Relaxed surfaces of WNb3 (Fm-3m)

Miller indices refer to the conventional cell with roughly a = 6.5 Å. A slab's termination, or an adsorbate's site, needn't be the most stable one. Unless it was free, the lattice is the bulk crystal's, which may come from another functional.

A (110) slab (21 Nb and 7 W atoms), relaxed in PBEsol:
28
Lattice="4.5755 0 0 0 6.4707 0 0 0 28.5065" pbc="T T F"
Nb 2.288 1.598 7.439
Nb 0 3.235 7.408
Nb 2.288 4.873 7.439
W 0 0 7.56
W 2.288 3.235 9.645
Nb 2.288 0 9.682
Nb 0 1.623 9.68
Nb 0 4.847 9.68
W 0 0 11.982
Nb 2.288 1.619 11.974
Nb 0 3.235 11.968
Nb 2.288 4.852 11.974
Nb 2.288 0 14.253
Nb 0 1.615 14.253
W 2.288 3.235 14.253
Nb 0 4.855 14.253
W 0 0 16.525
Nb 2.288 1.619 16.533
Nb 0 3.235 16.539
Nb 2.288 4.852 16.533
Nb 2.288 0 18.825
Nb 0 1.623 18.827
Nb 0 4.847 18.827
W 2.288 3.235 18.862
W 0 0 20.947
Nb 2.288 1.598 21.068
Nb 0 3.235 21.099
Nb 2.288 4.873 21.068

A (111) slab (24 Nb and 8 W atoms), relaxed in PBEsol:
32
Lattice="4.5755 0 0 0 7.925 0 0 0 29.7235" pbc="T T F"
Nb 0 2.703 7.726
Nb 2.288 1.266 8.438
Nb 0 5.322 8.433
W 0 0.064 9.32
W 2.288 3.903 9.275
Nb 2.288 6.559 10.095
Nb 0 2.663 10.274
Nb 0 5.296 11.086
Nb 2.288 1.298 11.152
Nb 2.288 3.993 12.064
Nb 0 7.896 12.062
W 0 2.644 12.999
W 2.288 6.606 12.983
Nb 2.288 1.316 13.936
Nb 0 5.292 13.924
Nb 2.288 3.966 14.86
Nb 0 7.921 14.863
Nb 0 2.646 15.788
Nb 2.288 6.596 15.799
W 2.288 1.319 16.724
W 0 5.282 16.74
Nb 2.288 3.992 17.661
Nb 0 7.895 17.66
Nb 0 2.665 18.571
Nb 2.288 6.591 18.638
Nb 2.288 1.299 19.45
Nb 0 5.328 19.628
W 0 0.06 20.448
W 2.288 3.899 20.404
Nb 0 2.697 21.285
Nb 2.288 6.566 21.29
Nb 2.288 1.26 21.997

A (331) slab (42 Nb and 14 W atoms), relaxed in PBEsol:
56
Lattice="4.5755 0 0 0 19.9441 0 0 0 25.1714" pbc="T T F"
Nb 0 3.011 7.704
Nb 2.288 1.428 7.874
Nb 0 11.461 8.02
W 2.288 9.918 8.327
W 0 19.933 8.313
Nb 0 8.418 8.531
Nb 2.288 18.303 8.56
Nb 2.288 6.763 8.846
Nb 0 16.777 8.852
Nb 2.288 15.178 9.24
Nb 0 5.269 9.259
W 2.288 3.653 9.54
W 0 13.652 9.673
Nb 2.288 12.108 9.951
Nb 0 2.082 10.073
Nb 2.288 0.5 10.38
Nb 0 10.495 10.398
Nb 2.288 8.905 10.72
Nb 0 18.847 10.742
W 0 7.327 11.06
W 2.288 17.266 11.069
Nb 2.288 5.754 11.465
Nb 0 15.715 11.463
Nb 0 4.21 11.843
Nb 2.288 14.168 11.868
Nb 2.288 2.643 12.241
Nb 0 12.594 12.236
W 0 1.05 12.586
W 2.288 11.022 12.586
Nb 0 9.449 12.936
Nb 2.288 19.4 12.93
Nb 2.288 7.875 13.303
Nb 0 17.834 13.328
Nb 0 6.328 13.708
Nb 2.288 16.289 13.707
W 2.288 4.777 14.102
W 0 14.717 14.112
Nb 0 3.196 14.429
Nb 2.288 13.138 14.451
Nb 2.288 1.599 14.791
Nb 0 11.549 14.774
Nb 0 0.018 15.098
Nb 2.288 9.935 15.221
W 0 8.391 15.498
W 2.288 18.391 15.631
Nb 2.288 6.865 15.931
Nb 0 16.775 15.912
Nb 0 5.266 16.319
Nb 2.288 15.28 16.326
Nb 2.288 3.74 16.611
Nb 0 13.625 16.641
W 2.288 12.126 16.844
W 0 2.11 16.858
Nb 0 10.582 17.151
Nb 2.288 0.671 17.297
Nb 0 19.032 17.468

A (211) slab (24 Nb and 8 W atoms), relaxed in PBEsol:
32
Lattice="4.5755 0 0 0 11.2076 0 0 0 24.0258" pbc="T T F"
Nb 2.288 2.912 7.529
Nb 2.288 5.775 7.512
Nb 2.288 8.488 7.528
W 2.288 0.094 7.675
Nb 0 1.883 8.65
Nb 0 4.698 8.685
W 0 7.475 8.723
Nb 0 10.279 8.711
Nb 2.288 0.967 10.033
W 2.288 3.779 9.993
Nb 2.288 6.559 10.037
Nb 2.288 9.345 10.018
W 0 0.023 11.375
Nb 0 2.833 11.358
Nb 0 5.612 11.373
Nb 0 8.418 11.383
Nb 2.288 10.261 12.643
Nb 2.288 1.859 12.653
Nb 2.288 4.639 12.668
W 2.288 7.448 12.651
Nb 0 0.912 13.988
W 0 3.693 14.032
Nb 0 6.504 13.993
Nb 0 9.334 14.008
Nb 2.288 2.774 15.34
Nb 2.288 8.4 15.315
W 2.288 11.204 15.303
Nb 2.288 5.588 15.376
W 0 7.378 16.351
Nb 0 1.696 16.514
Nb 0 4.56 16.497
Nb 0 10.191 16.498

A (210) slab (48 Nb and 16 W atoms), relaxed in PBEsol:
64
Lattice="6.4707 0 0 0 14.469 0 0 0 26.3552" pbc="T T F"
Nb 1.619 2.052 7.648
Nb 4.851 2.052 7.648
Nb 3.235 14.451 8.169
W 0 0.023 8.3
Nb 0 7.436 8.274
W 3.235 7.13 8.361
Nb 1.616 5.157 8.8
Nb 4.855 5.157 8.8
Nb 1.586 12.325 8.841
Nb 4.884 12.325 8.841
Nb 3.235 10.236 9.431
Nb 0 2.907 9.559
W 3.235 2.86 9.573
W 0 10.248 9.589
Nb 1.624 8.01 10.247
Nb 4.847 8.01 10.247
Nb 1.623 0.704 10.368
Nb 4.848 0.704 10.368
W 0 5.838 10.931
Nb 3.235 5.794 10.982
W 3.235 12.993 11.044
Nb 0 13.007 11.07
Nb 1.616 3.632 11.732
Nb 4.854 3.632 11.732
Nb 1.621 10.887 11.713
Nb 4.85 10.887 11.713
Nb 0 8.731 12.443
W 3.235 8.717 12.416
W 0 1.449 12.507
Nb 3.235 1.441 12.505
Nb 1.608 6.53 13.123
Nb 4.863 6.53 13.123
Nb 1.627 13.727 13.232
Nb 4.843 13.727 13.232
W 3.235 4.338 13.848
Nb 0 4.347 13.85
W 0 11.54 13.939
Nb 3.235 11.525 13.912
Nb 1.619 2.156 14.623
Nb 4.852 2.156 14.623
Nb 1.615 9.37 14.642
Nb 4.856 9.37 14.642
Nb 3.235 7.25 15.285
W 0 7.264 15.311
W 3.235 14.418 15.425
Nb 0 14.463 15.373
Nb 1.612 5.084 15.987
Nb 4.859 5.084 15.987
Nb 1.611 12.247 16.108
Nb 4.859 12.247 16.108
W 0 2.927 16.782
Nb 3.235 2.881 16.796
W 3.235 10.009 16.766
Nb 0 10.02 16.925
Nb 1.649 7.932 17.514
Nb 4.822 7.932 17.514
Nb 1.62 0.631 17.555
Nb 4.851 0.631 17.555
W 0 13.126 17.994
W 3.235 5.764 18.056
Nb 3.235 12.82 18.081
Nb 0 5.806 18.186
Nb 1.616 3.736 18.707
Nb 4.855 3.736 18.707
